Relaxed structures from a DFT study of antisite disorder in RuSi (Pm-3m); long-range order parameter 0.75, where 1 is ordered and 0 random

They can include metastable forms, forms that only their symmetry keeps from distorting, and reference structures, such as a clean host or a free molecule. Many lattices were held, and may come from another functional. Learned potentials proposed many of the starting structures, and made any amorphous part.

A periodic cell (106 Ru and 106 Si atoms), relaxed in PBEsol with the lattice free:
212
Lattice="0.0755 -11.8102 5.8906 2.8503 -5.8757 -11.6845 14.9345 2.9337 3.0941" pbc="T T T"
Ru 4.711 -7.803 -10.147
Ru 11.96 -5.894 -8.752
Ru 2.984 -5.842 -8.803
Ru 5.952 -5.629 -8.679
Ru 14.924 -3.44 -8.656
Si 6.129 -8.728 -8.53
Ru 8.928 -5.726 -8.507
Si 4.216 -7.447 -7.505
Si 4.481 -10.719 -7.3
Si 13.188 -7.355 -7.153
Si 10.275 -7.344 -7.213
Si 10.43 -4.344 -7.176
Si 7.443 -7.202 -7.103
Si 4.19 -4.637 -7.078
Si 13.326 -4.459 -7.104
Si 16.506 -4.114 -7.114
Si 7.44 -10.35 -7.005
Si 10.377 -10.341 -7.002
Si 7.493 -4.436 -6.983
Ru 5.725 -8.92 -6.167
Ru 5.971 -14.701 -6.012
Ru 3.007 -14.663 -5.852
Ru 2.843 -8.835 -5.884
Ru 14.653 -8.788 -5.866
Ru 2.457 -5.903 -5.937
Ru 5.719 -3.106 -5.886
Ru 2.761 -3.019 -5.899
Ru 2.922 -11.78 -5.822
Ru 11.716 -8.752 -5.771
Ru 5.702 -6.021 -5.843
Ru 11.752 -5.87 -5.797
Ru 17.45 -5.801 -5.765
Ru 8.779 -8.802 -5.734
Ru 17.66 -8.671 -5.736
Ru 11.951 -2.931 -5.717
Ru 5.984 -11.804 -5.594
Ru 8.923 -11.742 -5.6
Ru 11.842 -11.649 -5.567
Ru 14.606 -6.022 -5.552
Ru 8.876 -5.938 -5.629
Ru 14.867 -3.192 -5.553
Ru 9.021 -3.045 -5.627
Ru 8.892 -14.704 -5.424
Si 16.366 -1.343 -4.582
Si 4.433 -16.334 -4.475
Si 4.313 -7.454 -4.455
Si 4.606 -13.344 -4.408
Si 4.422 -10.375 -4.402
Si 4.197 -4.558 -4.414
Si 13.28 -1.478 -4.363
Si 16.614 -10.28 -4.318
Si 13.307 -10.219 -4.311
Si 16.351 -7.381 -4.312
Si 10.414 -4.504 -4.29
Si 13.246 -4.535 -4.32
Si 10.23 -1.365 -4.298
Si 7.392 -16.052 -4.166
Si 10.376 -13.162 -4.216
Si 13.325 -13.074 -4.166
Si 7.461 -10.411 -4.198
Si 13.365 -7.59 -4.179
Si 10.329 -7.369 -4.226
Si 10.374 -16.104 -4.07
Si 10.292 -10.368 -4.097
Si 7.404 -7.152 -4.143
Si 16.13 -4.653 -4.129
Ru 7.309 -4.375 -4.118
Si 16.226 -13.241 -3.94
Ru 7.057 -13.618 -3.78
Ru 7.21 -1.783 -3.758
Ru 5.851 -8.844 -3.2
Ru 2.706 -5.973 -3.088
Ru 3.111 -11.905 -2.988
Ru 2.435 -2.814 -2.995
Ru 3.354 -14.796 -2.889
Ru 14.998 -11.276 -2.947
Ru 2.967 -8.882 -2.941
Ru 11.74 -8.899 -2.897
Ru 5.558 -6.042 -2.92
Si 14.831 -2.706 -2.929
Ru 8.778 -8.78 -2.845
Ru 12.035 -6.011 -2.829
Ru 12.219 -3.059 -2.786
Ru 9.334 -3.041 -2.797
Ru 12.117 -14.772 -2.707
Ru 8.896 -11.793 -2.704
Ru 11.933 -11.823 -2.717
Ru 14.93 -6.351 -2.679
Ru 9.176 -5.892 -2.663
Ru 5.223 -3.253 -2.733
Ru 9.24 -14.6 -2.583
Si 5.739 -15.022 -2.524
Ru 6.003 -11.542 -2.539
Si 15.271 -8.915 -2.465
Si 7.364 -3.959 -1.883
Si 6.99 -7.56 -1.585
Si 4.245 -10.404 -1.469
Si 13.269 -10.206 -1.545
Si 1.376 -7.376 -1.519
Si 1.549 -4.526 -1.496
Si 10.733 -4.419 -1.481
Si 13.607 -13.352 -1.381
Si 4.368 -7.488 -1.351
Si 4.883 -1.271 -1.445
Si 7.33 -13.411 -1.344
Si 4.43 -13.201 -1.315
Si 1.405 -10.319 -1.328
Si 13.516 -4.574 -1.339
Si 16.326 -4.581 -1.309
Si 7.841 -1.537 -1.338
Si 12.96 -1.417 -1.313
Si 16.214 -1.394 -1.279
Si 7.769 -10.331 -1.168
Si 10.513 -7.785 -1.224
Si 13.395 -7.413 -1.243
Si 10.456 -13.002 -1.101
Ru 16 -12.993 -1.112
Si 16.61 -10.585 -1.097
Si 16.588 -7.404 -1.147
Si 1.518 -1.652 -0.984
Ru 10.438 -1.25 -1.022
Ru 10.219 -10.254 -0.868
Si 4.802 -4.975 -0.817
Ru 3.457 -3.029 -0.513
Ru 7.117 -5.599 -0.311
Ru 5.873 -9.311 -0.185
Ru 3.013 0.104 -0.151
Ru 2.837 -11.893 -0.119
Ru 2.724 -6.038 -0.069
Si 9.418 -5.906 -0.125
Ru 14.393 -0.029 -0.098
Ru 12.335 -11.751 0.044
Ru 2.92 -8.941 -0.048
Ru 8.544 -8.193 0.048
Ru 6.23 -2.823 0.008
Ru 11.96 -6.043 0.125
Ru 9.058 -3.474 0.052
Ru 11.972 -3.229 0.134
Ru 14.831 -3.018 0.05
Ru 8.579 0.275 0.073
Ru 8.563 -12.131 0.231
Si 14.711 -11.544 0.217
Ru 12.294 -8.886 0.175
Ru 15.173 -8.93 0.182
Ru 14.966 -5.979 0.168
Ru 5.817 0.083 0.33
Si 11.908 0.072 0.301
Ru 5.762 -12.064 0.396
Ru 5.159 -7.024 0.967
Si 4.206 -10.521 1.335
Si 10.143 -1.663 1.3
Si 4.36 -1.612 1.276
Si 7.762 -10.136 1.362
Si 10.481 -10.259 1.502
Si 13.465 -1.669 1.46
Si 4.36 -13.544 1.585
Si 1.274 -13.032 1.644
Si 1.651 -7.75 1.616
Si 10.546 -7.34 1.594
Si 1.762 -4.503 1.601
Si 13.472 -4.422 1.632
Si 7.416 -1.35 1.57
Si 16.404 -10.36 1.705
Si 13.505 -7.349 1.671
Ru 4.165 -4.395 1.691
Si 7.302 -4.278 1.693
Si 7.485 -6.938 1.786
Si 10.449 -4.436 1.764
Si 13.35 -10.209 1.86
Si 13.886 1.265 1.871
Ru 1.809 -10.609 1.974
Si 5.959 -8.768 2.417
Si 3.605 -6.407 2.631
Si 11.665 -0.025 2.709
Ru 11.877 -11.863 2.81
Si 6.269 -11.599 2.81
Ru 14.869 -11.895 2.853
Ru 3.705 -8.87 2.926
Ru 9.23 -8.722 2.928
Ru 11.841 -2.686 2.944
Ru 11.992 -5.747 3.033
Ru 8.888 -2.923 2.99
Ru 5.903 -2.696 2.98
Ru 8.967 -11.565 3.063
Ru 14.892 -8.858 3.138
Ru 12.007 -8.646 3.107
Ru 14.901 -5.791 3.06
Ru 14.817 -2.706 3.093
Ru 9.076 -5.847 3.246
Si 3.023 -12.07 3.292
Ru 6.004 -5.588 3.252
Si 15.003 -0.243 3.461
Ru 1.861 -7.201 3.975
Ru 7.179 -7.694 4.172
Si 1.575 -10.095 4.289
Si 7.578 -10.026 4.476
Si 10.432 -4.378 4.538
Si 13.442 -4.349 4.528
Si 4.799 -10.267 4.607
Si 13.188 -10.162 4.606
Si 10.391 -7.317 4.64
Si 13.419 -7.284 4.574
Si 13.21 -1.452 4.588
Si 4.77 -7.397 4.656
Ru 10.716 -10.432 4.775
Ru 0.147 -11.669 5.765
Ru 11.931 -5.715 5.914
Ru 14.573 -8.814 6.021
Ru 8.932 -8.68 6.045
Ru 14.818 -5.908 5.969
Ru 11.842 -8.491 6.164
Si 10.369 -10.147 7.264

A periodic cell (106 Ru and 106 Si atoms), relaxed in PBEsol with the lattice free:
212
Lattice="-3.0602 6.0424 -11.7114 2.9942 -11.9607 -5.7775 -14.7605 -2.9003 -0.0744" pbc="T T T"
Ru -14.817 -8.605 -17.403
Si -4.464 -7.215 -16.078
Si -1.516 -4.268 -16.061
Si -4.484 -4.178 -16.091
Si -10.497 -7.457 -15.952
Si -7.692 -7.348 -16.009
Si -13.331 -7.31 -15.846
Ru -6.086 -8.427 -14.725
Ru -11.821 -9.396 -14.564
Ru -9.131 -5.988 -14.564
Ru -2.986 -5.867 -14.566
Ru -12.176 -2.595 -14.626
Ru -14.974 -2.533 -14.62
Ru -8.98 -8.962 -14.533
Ru -0.051 -6.358 -14.506
Ru -14.806 -5.389 -14.523
Ru -2.813 -3.048 -14.492
Ru -5.915 -5.469 -14.384
Ru -11.852 -5.438 -14.432
Ru -8.232 -3.244 -14.433
Si -5.903 -2.999 -14.287
Ru -13.283 -7.385 -13.482
Si -10.435 -3.707 -13.501
Si -7.594 -1.104 -13.531
Si -10.687 -7.57 -13.274
Si -4.526 -7.181 -13.317
Si -1.104 -4.449 -13.258
Ru -9.967 -1.34 -13.344
Si -4.352 1.77 -13.302
Si -13.481 -1.167 -13.235
Si -1.669 -7.349 -13.053
Si -16.342 -1.261 -13.066
Si -13.273 -10.513 -13.047
Si -13.317 -4.316 -12.982
Si -1.787 -1.362 -13.042
Si -10.452 1.689 -12.99
Si -4.379 -4.355 -12.87
Ru -7.816 -7.207 -12.661
Si -7.418 -4.782 -12.693
Ru -4.773 -1.708 -12.726
Si -6.118 -8.795 -12.287
Si -9.594 -5.608 -12.178
Si -6.011 0.304 -12.15
Ru -9.1 3.541 -11.869
Ru -3.811 -8.957 -11.775
Ru -12.109 0.102 -11.8
Ru -6.111 3.387 -11.818
Ru -12.008 -8.947 -11.669
Ru -14.713 -5.911 -11.655
Ru -2.704 -3.266 -11.673
Ru -14.868 -2.906 -11.743
Ru -3.054 0.344 -11.697
Ru -14.897 3.181 -11.709
Ru -12.008 3.184 -11.729
Ru -3.167 3.302 -11.706
Ru -8.394 -9.511 -11.618
Ru -2.977 -6.137 -11.581
Ru -0.056 -6.082 -11.626
Ru -11.934 -5.855 -11.611
Ru -8.913 -3.278 -11.64
Ru -11.922 -2.861 -11.613
Ru 0.184 -9.015 -11.483
Ru -5.714 -5.944 -11.512
Ru -14.986 0.045 -11.4
Si -6.587 -2.34 -11.302
Ru -8.117 -0.374 -11.344
Ru -9.894 -7.438 -10.782
Si -10.32 -1.149 -10.692
Si -4.784 1.717 -10.67
Si -7.799 1.935 -10.583
Ru -10.129 1.438 -10.473
Si -4.759 4.866 -10.471
Si -4.177 -1.729 -10.372
Si -16.34 1.728 -10.446
Si -10.342 -10.054 -10.315
Si -13.26 -7.43 -10.291
Si -7.465 -7.415 -10.256
Si -13.27 -4.441 -10.251
Si -1.433 -1.612 -10.26
Si -13.231 1.575 -10.335
Si -13.226 -10.39 -10.166
Si -1.438 -7.54 -10.243
Si -1.412 -4.624 -10.184
Si -10.443 -4.5 -10.156
Si -4.368 -4.501 -10.155
Si -13.386 -1.476 -10.228
Si -7.352 -4.529 -10.119
Si -1.456 1.29 -10.073
Si -4.512 -7.403 -10.026
Si -7.158 -10.447 -9.868
Si -4.721 -10.152 -9.929
Si -6.753 -0.712 -9.478
Si -3.544 3.313 -9.225
Si -8.992 -12.127 -9.086
Ru -2.967 -8.78 -8.871
Ru -5.91 -2.968 -8.917
Ru -11.89 -0.076 -8.886
Ru -6.09 3.041 -8.896
Ru -14.722 -3.177 -8.828
Ru -8.907 -3.219 -8.772
Ru -2.955 -3.101 -8.752
Ru -2.881 -0.285 -8.834
Ru 0.068 -8.96 -8.696
Ru -8.823 -8.836 -8.73
Ru -11.806 -6.015 -8.716
Ru -8.781 -6.023 -8.687
Ru -2.921 -5.952 -8.712
Ru 0.031 -6.045 -8.73
Ru -11.833 -3.068 -8.71
Ru -0.008 -3.14 -8.699
Ru -8.994 -0.343 -8.731
Ru -11.593 -11.838 -8.62
Ru -11.794 -8.931 -8.615
Ru -5.85 -5.88 -8.609
Ru -5.992 -8.69 -8.497
Ru -14.824 -0.349 -8.485
Si -5.095 0.565 -8.483
Si -10.252 1.525 -7.962
Si -2.457 1.879 -7.851
Si -7.418 1.288 -7.808
Ru -1.775 -10.855 -7.661
Ru -7.498 -10.906 -7.626
Si -9.913 -10.557 -7.357
Ru -4.433 -10.596 -7.435
Si -13.333 -7.4 -7.36
Si -10.281 -7.397 -7.39
Si -10.341 -4.573 -7.357
Si -7.558 -1.768 -7.448
Si -13.059 -1.535 -7.362
Si 1.441 -7.574 -7.345
Si -1.423 -7.472 -7.262
Si -13.249 -4.521 -7.348
Si -7.372 -4.55 -7.301
Si -1.483 -4.535 -7.271
Si -10.349 -1.574 -7.295
Si -1.447 -1.634 -7.32
Si -13.217 1.379 -7.332
Si 1.545 -10.327 -7.196
Si -4.388 -7.404 -7.203
Si -4.38 -4.528 -7.209
Si -4.293 -1.516 -7.151
Si -10.292 -13.322 -7.103
Si -7.373 -7.373 -7.099
Si -15.377 -2.031 -6.764
Si -4.751 2.218 -6.781
Si -11.776 -9.157 -6.081
Ru -2.85 -8.988 -6.124
Ru -5.832 0.176 -6.05
Ru -8.93 0.739 -6.024
Ru 0.052 -5.98 -5.867
Ru -8.914 -3.182 -5.948
Ru -5.931 -2.959 -5.942
Ru -2.69 0.017 -5.929
Ru 0.03 -11.707 -5.834
Ru -11.732 -11.615 -5.758
Ru -8.754 -8.977 -5.806
Ru 0.104 -8.853 -5.79
Ru -8.88 -6.035 -5.76
Ru -2.89 -5.989 -5.84
Ru -11.815 -5.928 -5.751
Ru -11.791 -3.087 -5.804
Ru -2.917 -3.037 -5.843
Ru 0.001 -3.038 -5.791
Ru -11.779 -0.204 -5.831
Ru -14.639 0.108 -5.688
Ru -5.995 -11.859 -5.63
Ru -5.796 -8.811 -5.605
Ru -5.907 -5.889 -5.599
Ru -8.863 -11.929 -5.52
Ru -2.877 -11.781 -5.545
Si -7.526 -1.368 -5.069
Si -10.443 -7.628 -4.677
Si -13.433 -1.715 -4.67
Si -4.394 -10.422 -4.582
Si -13.545 -4.234 -4.641
Si -10.188 -1.598 -4.608
Si -13.373 -7.565 -4.548
Si -1.391 -1.431 -4.493
Si -4.118 -7.53 -4.355
Si -1.443 -4.541 -4.429
Si -7.521 -4.299 -4.443
Si -10.217 -10.328 -4.272
Si -7.314 -10.322 -4.319
Si -7.397 -7.542 -4.25
Si -10.378 -4.551 -4.268
Si -4.322 1.34 -4.331
Si -1.32 1.599 -4.254
Si 1.321 -7.47 -4.209
Ru -4.448 -1.275 -4.21
Ru -1.689 -7.736 -4.053
Si -4.533 -3.815 -4.008
Ru -8.587 -0.377 -3.347
Si -6.207 -0.066 -3.296
Si -12.048 -6.072 -3.224
Si -6.091 -5.752 -3.137
Ru -9.098 -3.081 -2.955
Ru -2.595 -2.822 -2.969
Ru -6.472 -2.524 -3.024
Ru -2.572 0.093 -2.998
Ru 0.012 -5.891 -2.885
Ru -8.579 -5.805 -2.888
Ru 0.297 -2.914 -2.903
Ru -11.821 -2.524 -2.94
Ru -2.816 -5.72 -2.845
Ru -14.577 -2.844 -2.844
Ru -10.765 -4.761 -1.817
Si -4.464 -1.461 -1.773
Ru -4.929 -4.42 -1.684
Si -13.113 -4.37 -1.545
Si -10.265 -1.368 -1.508
Si -1.366 -1.319 -1.465
Si -7.622 -1.187 -1.341

A periodic cell (106 Ru and 106 Si atoms), relaxed in PBEsol with the lattice free:
212
Lattice="-3.0421 5.9797 -11.7098 2.9865 -11.927 -5.8259 -14.781 -2.9106 -0.0671" pbc="T T T"
Ru -14.844 -8.712 -17.468
Si -4.463 -7.286 -16.166
Si -7.72 -7.382 -16.051
Si -1.49 -4.314 -16.068
Si -4.465 -4.225 -16.147
Si -10.508 -7.512 -15.999
Si -13.289 -7.437 -15.879
Ru -6.115 -8.444 -14.764
Ru -3.006 -5.801 -14.662
Ru -12.178 -2.656 -14.67
Ru -11.86 -9.43 -14.624
Ru -9.011 -8.985 -14.557
Ru -0.098 -6.341 -14.568
Ru -9.162 -6.039 -14.595
Ru -14.796 -5.554 -14.616
Ru -14.966 -2.657 -14.578
Ru -11.876 -5.491 -14.48
Ru -8.23 -3.334 -14.467
Ru -2.826 -2.984 -14.524
Ru -5.937 -5.453 -14.426
Si -5.897 -3.028 -14.377
Ru -13.264 -7.441 -13.501
Si -10.442 -3.785 -13.53
Si -7.504 -1.263 -13.471
Si -4.559 -7.141 -13.446
Ru -9.934 -1.431 -13.39
Si -10.701 -7.6 -13.305
Si -4.307 1.615 -13.347
Si -1.252 -4.477 -13.209
Si -1.561 -1.399 -13.174
Si -13.445 -1.265 -13.216
Si -13.326 -10.505 -13.1
Si -1.718 -7.312 -13.071
Si -13.351 -4.341 -13.063
Si -16.328 -1.372 -13.05
Si -10.456 1.587 -12.983
Si -4.383 -4.27 -12.896
Ru -4.962 -1.651 -12.756
Ru -7.786 -7.228 -12.691
Si -7.392 -4.818 -12.69
Si -6.082 -8.82 -12.309
Si -9.579 -5.658 -12.197
Si -6.193 0.486 -12.201
Ru -9.105 3.47 -11.852
Ru -3.751 -8.689 -11.808
Ru -12.087 0.039 -11.792
Ru -6.064 3.193 -11.808
Ru -12.012 -8.983 -11.708
Ru -0.041 -6.063 -11.678
Ru -14.763 -5.92 -11.723
Ru -11.963 -5.879 -11.652
Ru -2.886 -5.83 -11.709
Ru -2.773 -2.956 -11.688
Ru -14.781 -2.93 -11.691
Ru -2.888 0.036 -11.703
Ru -14.909 3.056 -11.707
Ru -12.006 3.106 -11.728
Ru -3.098 3.086 -11.697
Ru -8.391 -9.524 -11.649
Ru -5.639 -5.961 -11.565
Ru -8.91 -3.334 -11.647
Ru -11.887 -2.913 -11.647
Ru 0.172 -8.98 -11.527
Ru -14.965 -0.004 -11.402
Ru -8.188 -0.427 -11.331
Si -6.645 -2.35 -11.231
Ru -9.911 -7.464 -10.801
Si -4.613 1.442 -10.701
Si -10.346 -1.242 -10.641
Si -7.831 1.883 -10.524
Si -4.796 4.783 -10.462
Si -10.342 -10.086 -10.351
Ru -10.155 1.389 -10.445
Si -16.38 1.608 -10.412
Si -1.475 -7.464 -10.29
Si -13.272 -7.446 -10.334
Si -7.473 -7.435 -10.295
Si -13.282 -4.457 -10.277
Si -1.441 -4.503 -10.25
Si -4.283 -1.671 -10.331
Si -13.231 1.504 -10.328
Si -13.261 -10.388 -10.201
Si -10.452 -4.54 -10.184
Si -4.384 -4.458 -10.164
Si -1.411 -1.566 -10.227
Si -13.367 -1.522 -10.214
Si -7.347 -4.56 -10.123
Si -1.457 1.278 -10.092
Si -4.669 -10.112 -10.044
Si -4.537 -7.362 -9.982
Si -7.13 -10.433 -9.902
Si -6.773 -0.674 -9.465
Si -3.62 3.249 -9.237
Si -9 -12.128 -9.128
Ru -2.964 -8.741 -8.91
Ru -5.925 -2.96 -8.892
Ru -11.903 -0.109 -8.873
Ru -8.84 -8.861 -8.766
Ru 0.028 -6.014 -8.784
Ru -2.913 -5.91 -8.794
Ru -14.734 -3.187 -8.797
Ru -8.922 -3.249 -8.769
Ru -2.949 -3.061 -8.756
Ru -2.909 -0.248 -8.799
Ru -6.137 3.089 -8.828
Ru -11.603 -11.863 -8.675
Ru -11.811 -8.944 -8.672
Ru 0.038 -8.941 -8.749
Ru -8.775 -6.054 -8.705
Ru -11.809 -6.027 -8.742
Ru -11.838 -3.09 -8.733
Ru 0.006 -3.116 -8.744
Ru -9.011 -0.372 -8.707
Ru -5.847 -5.858 -8.629
Ru -6.006 -8.693 -8.536
Ru -14.84 -0.37 -8.488
Si -5.127 0.631 -8.463
Si -10.27 1.49 -7.928
Si -7.448 1.313 -7.785
Si -2.447 1.905 -7.841
Ru -7.522 -10.914 -7.665
Ru -1.791 -10.854 -7.73
Ru -4.44 -10.587 -7.502
Si -9.942 -10.565 -7.388
Si 1.429 -7.589 -7.427
Si -13.349 -7.405 -7.409
Si -10.29 -7.428 -7.419
Si -10.345 -4.614 -7.359
Si -13.248 -4.543 -7.356
Si -7.571 -1.801 -7.439
Si -13.078 -1.572 -7.36
Si -1.414 -7.456 -7.306
Si -7.395 -4.581 -7.286
Si -1.477 -4.506 -7.315
Si -10.359 -1.624 -7.288
Si -1.456 -1.629 -7.317
Si -13.241 1.343 -7.308
Si 1.541 -10.323 -7.25
Si -4.387 -7.396 -7.244
Si -4.378 -4.492 -7.23
Si -10.313 -13.348 -7.148
Si -7.377 -7.393 -7.121
Si -4.345 -1.462 -7.096
Si -15.396 -2.054 -6.761
Si -4.767 2.213 -6.735
Si -11.855 -9.177 -6.155
Ru -2.85 -8.981 -6.183
Ru -8.93 0.673 -6.01
Ru 0.002 -11.742 -5.926
Ru -2.869 -5.972 -5.921
Ru 0.093 -5.988 -5.918
Ru -8.917 -3.227 -5.932
Ru -5.932 -3.001 -5.919
Ru -2.679 0.027 -5.902
Ru -5.937 0.285 -5.945
Ru -11.766 -11.643 -5.831
Ru -8.736 -9.009 -5.849
Ru 0.092 -8.87 -5.84
Ru -8.885 -6.072 -5.771
Ru -11.83 -5.954 -5.755
Ru -11.791 -3.118 -5.816
Ru 0.016 -3.052 -5.814
Ru -2.907 -3.011 -5.845
Ru -11.798 -0.245 -5.828
Ru -6.014 -11.851 -5.68
Ru -5.794 -8.827 -5.658
Ru -14.66 0.061 -5.682
Ru -8.888 -11.951 -5.566
Ru -2.887 -11.765 -5.606
Ru -5.904 -5.935 -5.633
Si -7.553 -1.415 -5.054
Si -10.499 -7.721 -4.753
Si -13.443 -1.754 -4.661
Si -4.412 -10.435 -4.622
Si -13.532 -4.277 -4.636
Si -10.197 -1.633 -4.603
Si -13.384 -7.598 -4.542
Si -1.415 -4.556 -4.458
Si -1.341 -1.421 -4.495
Si -7.32 -10.326 -4.356
Si -4.149 -7.51 -4.409
Si -7.492 -4.342 -4.426
Si -10.247 -10.339 -4.333
Si -7.385 -7.568 -4.267
Si 1.361 -7.472 -4.309
Si -10.368 -4.597 -4.276
Si -4.294 1.325 -4.312
Si -1.324 1.58 -4.262
Ru -4.439 -1.273 -4.201
Ru -1.721 -7.702 -4.134
Si -4.511 -3.772 -3.957
Ru -8.616 -0.401 -3.342
Si -6.232 -0.069 -3.335
Si -12.038 -6.127 -3.226
Si -6.008 -5.816 -3.155
Ru -2.916 -5.656 -2.952
Ru -9.097 -3.106 -2.96
Ru -2.545 -2.807 -2.975
Ru -6.478 -2.52 -3.027
Ru -2.55 0.077 -2.987
Ru 0.016 -5.94 -2.931
Ru -8.572 -5.828 -2.892
Ru 0.32 -2.967 -2.903
Ru -11.826 -2.569 -2.945
Ru -14.577 -2.919 -2.848
Ru -10.754 -4.802 -1.831
Si -4.437 -1.513 -1.753
Ru -4.991 -4.408 -1.659
Si -13.103 -4.426 -1.551
Si -10.277 -1.41 -1.513
Si -1.336 -1.379 -1.434
Si -7.627 -1.201 -1.347
